Relaxed structures: Fm-3m YB12(111) on C2/c ZnSiO3(100)

2 cells of YB12(111) on 1 of ZnSiO3(100), with [10-1] along [001]; the film is strained by −0.2% and −0.7% in the plane and +0.2% along its normal. The learned potential PET-MAD placed the film on the substrate, for up to three pairs of terminations. DFT then relaxed up to 6 Å on each side of the interface, with the rest of the substrate held and the rest of the film rigid, and the same atoms of each slab alone.

The interface (72 B, 48 O, 16 Si, 6 Y and 16 Zn atoms), relaxed in r2SCAN+rVV10:
158
Lattice="5.2836 0 0 0 9.1084 0 0 0 44.8" pbc="T T F"
Zn 5.172 0.915 7.205
O 0.855 2.437 7.536
Zn 0.038 6.565 7.536
O 3.457 6.562 7.496
O 3.376 0.818 7.68
O 0.697 8.326 7.736
O 4.047 4.088 7.822
O 1.326 5.003 7.782
Si 2.955 5.248 8.236
Si 0.297 3.71 8.263
Si 3.31 0.793 9.261
Si 0.705 8.4 9.375
O 4.833 0.364 9.829
O 2.199 8.814 9.841
O 0.362 3.775 9.9
O 2.956 5.303 9.877
O 0.28 6.927 9.933
O 2.929 2.171 10.025
Zn 1.35 2.385 11.034
Zn 3.999 3.555 11.036
Zn 3.976 6.663 11.005
Zn 1.368 5.464 11.074
O 5.099 2.204 12.152
O 2.351 3.783 12.168
O 4.993 5.326 12.168
O 2.457 6.904 12.152
O 3.324 0.255 12.339
O 0.682 8.853 12.339
Si 4.79 0.774 12.832
Si 2.149 8.335 12.832
Si 2.346 3.781 13.8
Si 4.987 5.328 13.8
O 3.812 4.299 14.293
O 1.171 4.809 14.293
O 4.785 0.771 14.463
O 2.037 2.35 14.48
O 4.679 6.758 14.48
O 2.143 8.337 14.463
Zn 3.119 0.946 15.583
Zn 0.477 2.155 15.583
Zn 3.119 6.954 15.583
Zn 0.477 8.162 15.583
O 1.452 0.771 16.702
O 4.2 2.35 16.685
O 1.559 6.758 16.685
O 4.094 8.337 16.702
O 2.425 4.299 16.873
O 5.067 4.809 16.873
Si 3.892 3.781 17.365
Si 1.25 5.328 17.365
Si 1.447 0.774 18.333
Si 4.089 8.335 18.333
O 2.913 0.255 18.826
O 0.272 8.853 18.826
O 1.089 2.195 19.028
O 3.888 3.809 19.011
O 1.298 5.253 18.994
O 3.796 6.873 18.961
Zn 2.161 3.566 20.038
Zn 4.886 5.511 20.1
Zn 2.301 6.696 20.09
Zn 4.848 2.413 20.189
O 0.685 6.943 20.947
O 3.217 2.217 21.161
O 4.11 8.847 21.228
O 1.442 0.27 21.349
O 0.503 3.956 21.291
O 3.344 5.506 21.489
Si 2.93 0.744 21.804
Si 0.288 8.28 21.762
Si 0.55 3.76 22.904
Si 3.167 5.341 23.06
O 0.173 2.303 23.318
O 0.203 7.883 23.291
O 3.011 0.669 23.402
O 1.984 4.304 23.451
O 4.621 4.761 23.818
O 2.791 6.715 23.892
Zn 4.053 8.358 24.344
Zn 4.092 1.841 24.521
B 2.277 6.605 25.219
B 4.654 4.722 25.487
B 0.085 0.09 25.984
B 1.037 7.682 26.016
B 3.444 3.441 26.112
B 0.91 5.823 26.146
B 3.613 0.318 26.241
B 2.684 1.832 26.16
B 2.947 5.218 26.17
B 0.921 1.657 26.261
B 5.11 3.111 26.319
B 2.701 7.904 26.431
B 4.826 0.799 27.584
B 3.871 2.46 27.614
B 3.101 6.786 27.637
B 1.299 6.931 27.601
B 2.104 5.37 27.661
B 0.323 2.363 27.758
Y 2.106 0.354 28.381
Y 4.771 4.864 28.425
B 0.445 7.416 29.037
B 3.966 7.351 29.034
B 4.8 8.937 29.033
B 1.259 2.848 29.085
B 3.039 2.893 29.057
B 2.109 4.392 29.051
B 0.405 0.336 30.507
B 3.904 0.336 30.508
B 1.263 1.817 30.506
B 3.046 1.816 30.508
B 0.367 3.354 30.509
B 3.941 3.353 30.511
B 1.262 4.891 30.508
B 3.047 4.89 30.507
B 0.404 6.37 30.508
B 3.905 6.371 30.506
B 1.299 7.907 30.511
B 3.009 7.908 30.509
B 2.154 2.326 31.969
B 1.26 3.867 31.972
B 3.046 3.866 31.971
B 4.796 6.88 31.969
B 0.405 8.42 31.971
B 3.902 8.421 31.972
Y 4.796 1.836 32.673
Y 2.155 6.39 32.673
B 2.152 1.343 33.358
B 0.404 4.361 33.362
B 3.905 4.357 33.362
B 4.793 5.897 33.358
B 1.263 8.912 33.362
B 3.046 8.915 33.362
B 0.368 0.308 34.821
B 3.941 0.307 34.82
B 1.262 1.854 34.813
B 3.044 1.852 34.813
B 0.404 3.328 34.814
B 3.902 3.326 34.813
B 1.3 4.861 34.82
B 3.01 4.862 34.821
B 0.402 6.406 34.813
B 3.903 6.408 34.813
B 1.26 7.881 34.813
B 3.046 7.882 34.814
B 1.292 0.817 36.272
B 3.022 0.811 36.272
B 4.793 3.872 36.266
B 0.38 5.365 36.272
B 3.934 5.371 36.272
B 2.152 8.426 36.266
Y 2.153 3.349 36.974
Y 4.795 7.903 36.974
B 0.312 1.374 37.49
B 4.002 1.367 37.493
B 4.793 2.749 37.483
B 1.36 5.921 37.493
B 2.953 5.928 37.49
B 2.152 7.303 37.483

The strained slab of Fm-3m YB12(111) alone (72 B and 6 Y atoms), relaxed in r2SCAN+rVV10:
78
Lattice="5.2836 0 0 0 9.1084 0 0 0 25.6" pbc="T T F"
B 1.091 1.952 7.046
B 2.777 1.964 7.048
B 0.142 6.512 7.046
B 3.74 6.512 7.048
B 0.139 3.449 7.24
B 3.743 3.434 7.239
B 1.095 8 7.238
B 2.776 7.992 7.242
B 0.235 0.455 7.345
B 3.631 0.456 7.349
B 0.996 5.008 7.349
B 2.884 5.011 7.345
B 0.198 2.08 8.632
B 3.671 2.077 8.635
B 1.035 6.631 8.632
B 2.846 6.635 8.635
B 4.578 0.585 8.792
B 1.942 5.14 8.792
Y 1.937 0.118 9.426
Y 4.58 4.673 9.426
B 1.047 2.587 10.091
B 2.825 2.584 10.093
B 1.939 4.12 10.132
B 0.187 7.139 10.092
B 3.692 7.14 10.092
B 4.58 8.674 10.132
B 0.189 0.089 11.562
B 3.688 0.09 11.563
B 1.047 1.57 11.561
B 2.83 1.569 11.563
B 0.152 3.107 11.564
B 3.725 3.106 11.565
B 1.046 4.644 11.563
B 2.831 4.644 11.562
B 0.189 6.123 11.563
B 3.689 6.124 11.561
B 1.083 7.66 11.565
B 2.794 7.662 11.564
B 1.938 2.079 13.024
B 1.045 3.621 13.027
B 2.831 3.62 13.025
B 4.58 6.634 13.024
B 0.189 8.174 13.025
B 3.687 8.175 13.027
Y 4.581 1.589 13.728
Y 1.939 6.144 13.728
B 1.936 1.096 14.413
B 0.189 4.114 14.417
B 3.689 4.111 14.417
B 4.578 5.651 14.413
B 1.048 8.665 14.417
B 2.83 8.669 14.417
B 0.153 0.061 15.876
B 3.726 0.061 15.875
B 1.046 1.607 15.868
B 2.828 1.605 15.868
B 0.189 3.082 15.869
B 3.686 3.08 15.867
B 1.084 4.615 15.875
B 2.795 4.616 15.876
B 0.186 6.16 15.868
B 3.688 6.162 15.868
B 1.044 7.634 15.867
B 2.831 7.636 15.869
B 1.077 0.571 17.327
B 2.807 0.565 17.326
B 4.578 3.626 17.321
B 0.165 5.119 17.326
B 3.719 5.125 17.327
B 1.936 8.18 17.321
Y 1.937 3.102 18.028
Y 4.579 7.657 18.028
B 0.096 1.128 18.544
B 3.786 1.121 18.547
B 4.578 2.502 18.538
B 1.144 5.675 18.547
B 2.738 5.682 18.544
B 1.936 7.056 18.538

The interface (72 B, 48 O, 16 Si, 6 Y and 16 Zn atoms), relaxed in r2SCAN+rVV10:
158
Lattice="5.2836 0 0 0 9.1084 0 0 0 44.8" pbc="T T F"
Zn 5.172 0.915 7.28
O 0.855 2.437 7.611
Zn 0.038 6.565 7.612
O 3.457 6.562 7.572
O 3.376 0.818 7.755
O 0.697 8.326 7.811
O 4.047 4.088 7.897
O 1.326 5.003 7.857
Si 0.297 3.71 8.339
Si 2.955 5.248 8.311
Si 3.31 0.793 9.336
Si 0.705 8.4 9.451
O 4.833 0.364 9.904
O 2.199 8.814 9.916
O 0.362 3.775 9.976
O 2.956 5.303 9.952
O 0.28 6.927 10.008
O 2.929 2.171 10.1
Zn 1.35 2.385 11.109
Zn 3.999 3.555 11.111
Zn 1.368 5.464 11.149
Zn 3.976 6.663 11.08
O 5.099 2.204 12.227
O 2.351 3.783 12.244
O 4.993 5.326 12.244
O 2.457 6.904 12.227
O 3.324 0.255 12.414
O 0.682 8.853 12.414
Si 4.79 0.774 12.907
Si 2.149 8.335 12.907
Si 2.346 3.781 13.875
Si 4.987 5.328 13.875
O 3.812 4.299 14.368
O 1.171 4.809 14.368
O 4.785 0.771 14.538
O 2.143 8.337 14.538
O 2.037 2.35 14.555
O 4.679 6.758 14.555
Zn 3.119 0.946 15.658
Zn 0.477 2.155 15.658
Zn 3.119 6.954 15.658
Zn 0.477 8.162 15.658
O 1.452 0.771 16.777
O 4.2 2.35 16.761
O 1.559 6.758 16.761
O 4.094 8.337 16.777
O 2.425 4.299 16.948
O 5.067 4.809 16.948
Si 3.892 3.781 17.44
Si 1.25 5.328 17.44
Si 1.447 0.774 18.409
Si 4.089 8.335 18.409
O 2.913 0.255 18.901
O 0.272 8.853 18.901
O 1.127 2.196 19.123
O 3.902 3.776 19.068
O 1.22 5.297 19.079
O 3.733 6.916 19.096
Zn 4.789 5.522 20.117
Zn 4.852 2.399 20.232
Zn 2.175 3.582 20.219
Zn 2.175 6.723 20.206
O 3.124 5.133 21.227
O 3.242 2.22 21.267
O 0.584 6.81 21.283
O 1.778 9.09 21.317
O 4.473 9.07 21.352
O 0.492 3.625 21.583
Si 3.117 0.717 21.838
Si 0.504 8.287 21.977
Si 3.077 5.531 22.801
O 3.078 7.094 22.912
Si 0.448 4.013 23.138
O 3.108 0.763 23.459
O 1.787 4.83 23.545
O 4.389 4.871 23.599
O 0.49 8.389 23.573
Zn 3.948 8.188 24.145
O 0.276 2.752 24.245
Zn 3.545 2.337 24.362
B 0.724 2.911 25.701
B 2.47 2.931 25.928
B 1.606 4.284 26.146
B 3.387 7.515 26.089
B 4.971 7.499 26.195
B 4.184 8.893 26.199
Y 1.565 0.371 26.392
Y 4.192 4.928 26.452
B 5.111 2.452 27.137
B 4.217 0.976 27.316
B 3.337 2.503 27.302
B 1.602 5.432 27.295
B 0.707 6.918 27.315
B 2.419 6.944 27.282
B 0.685 1.871 28.621
B 5.056 3.44 28.636
B 5.085 0.35 28.744
B 3.294 0.359 28.719
B 2.41 1.867 28.667
B 0.626 4.92 28.683
B 3.327 6.429 28.71
B 5.037 6.438 28.727
B 0.66 7.983 28.747
B 2.433 7.989 28.715
B 3.278 3.427 28.797
B 2.428 4.902 28.786
B 3.309 1.414 30.166
B 5.12 1.413 30.166
B 4.24 2.94 30.177
B 0.677 5.935 30.173
B 2.465 5.966 30.198
B 1.572 7.489 30.189
Y 1.577 3.435 30.88
Y 4.219 7.989 30.88
B 0.682 0.912 31.583
B 2.47 0.911 31.586
B 4.216 3.925 31.581
B 3.324 5.466 31.583
B 5.112 5.465 31.586
B 1.574 8.479 31.581
B 3.363 0.4 33.048
B 5.074 0.399 33.047
B 0.685 1.936 33.044
B 2.468 1.937 33.046
B 3.326 3.416 33.045
B 5.111 3.417 33.045
B 0.722 4.954 33.048
B 2.432 4.953 33.047
B 3.327 6.49 33.044
B 5.11 6.491 33.046
B 0.684 7.97 33.045
B 2.469 7.971 33.045
B 1.574 1.409 34.474
B 3.335 4.426 34.518
B 5.108 4.433 34.517
B 4.215 5.963 34.474
B 0.693 8.98 34.518
B 2.466 8.988 34.517
Y 4.219 1.943 35.169
Y 1.578 6.497 35.169
B 1.574 2.422 35.819
B 4.215 6.977 35.819
B 0.668 3.909 35.941
B 2.492 3.896 35.942
B 3.31 8.463 35.941
B 5.134 8.451 35.942
B 3.34 0.67 37.325
B 5.08 0.663 37.322
B 0.617 2.263 37.255
B 2.528 2.264 37.258
B 0.699 5.224 37.325
B 2.439 5.217 37.322
B 3.259 6.817 37.255
B 5.17 6.818 37.258
B 3.351 3.753 37.555
B 5.079 3.755 37.554
B 0.709 8.308 37.555
B 2.437 8.309 37.554

The strained slab of Fm-3m YB12(111) alone (72 B and 6 Y atoms), relaxed in r2SCAN+rVV10:
78
Lattice="5.2836 0 0 0 9.1084 0 0 0 25.6" pbc="T T F"
B 0.769 3.006 7.039
B 2.363 3.007 7.039
B 3.411 7.56 7.039
B 5.005 7.561 7.039
B 1.566 4.39 7.05
B 4.208 8.944 7.05
Y 1.566 0.427 7.524
Y 4.208 4.981 7.524
B 4.207 0.951 8.268
B 3.341 2.457 8.256
B 5.075 2.456 8.257
B 1.565 5.505 8.268
B 0.699 7.011 8.256
B 2.433 7.011 8.257
B 3.312 0.409 9.717
B 5.104 0.409 9.714
B 0.707 1.932 9.696
B 2.426 1.933 9.696
B 3.323 3.486 9.714
B 5.096 3.485 9.716
B 0.67 4.963 9.717
B 2.462 4.963 9.715
B 3.349 6.486 9.696
B 5.068 6.487 9.696
B 0.681 8.04 9.714
B 2.454 8.039 9.716
B 3.311 1.44 11.173
B 5.105 1.441 11.171
B 4.207 2.98 11.175
B 0.669 5.995 11.173
B 2.463 5.995 11.171
B 1.565 7.534 11.175
Y 1.567 3.474 11.873
Y 4.209 8.028 11.873
B 2.46 0.95 12.578
B 0.672 0.951 12.575
B 4.206 3.964 12.573
B 3.314 5.505 12.575
B 5.102 5.504 12.578
B 1.564 8.518 12.573
B 3.353 0.439 14.041
B 5.063 0.438 14.039
B 0.675 1.975 14.036
B 2.458 1.976 14.038
B 3.316 3.455 14.038
B 5.101 3.456 14.037
B 0.712 4.993 14.041
B 2.422 4.992 14.039
B 3.317 6.529 14.036
B 5.1 6.53 14.038
B 0.674 8.009 14.038
B 2.459 8.01 14.037
B 1.564 1.448 15.466
B 3.325 4.465 15.511
B 5.098 4.472 15.51
B 4.205 6.002 15.466
B 0.683 9.019 15.511
B 2.456 9.027 15.51
Y 4.21 1.982 16.161
Y 1.568 6.536 16.161
B 1.564 2.461 16.811
B 4.205 7.016 16.811
B 0.658 3.948 16.933
B 2.482 3.935 16.934
B 3.3 8.502 16.933
B 5.124 8.49 16.934
B 0.607 2.302 18.247
B 3.249 6.856 18.247
B 3.33 0.709 18.317
B 5.071 0.702 18.314
B 2.518 2.303 18.251
B 0.689 5.263 18.317
B 2.429 5.256 18.314
B 5.16 6.857 18.251
B 3.341 3.792 18.547
B 5.069 3.794 18.546
B 0.699 8.347 18.547
B 2.427 8.348 18.546
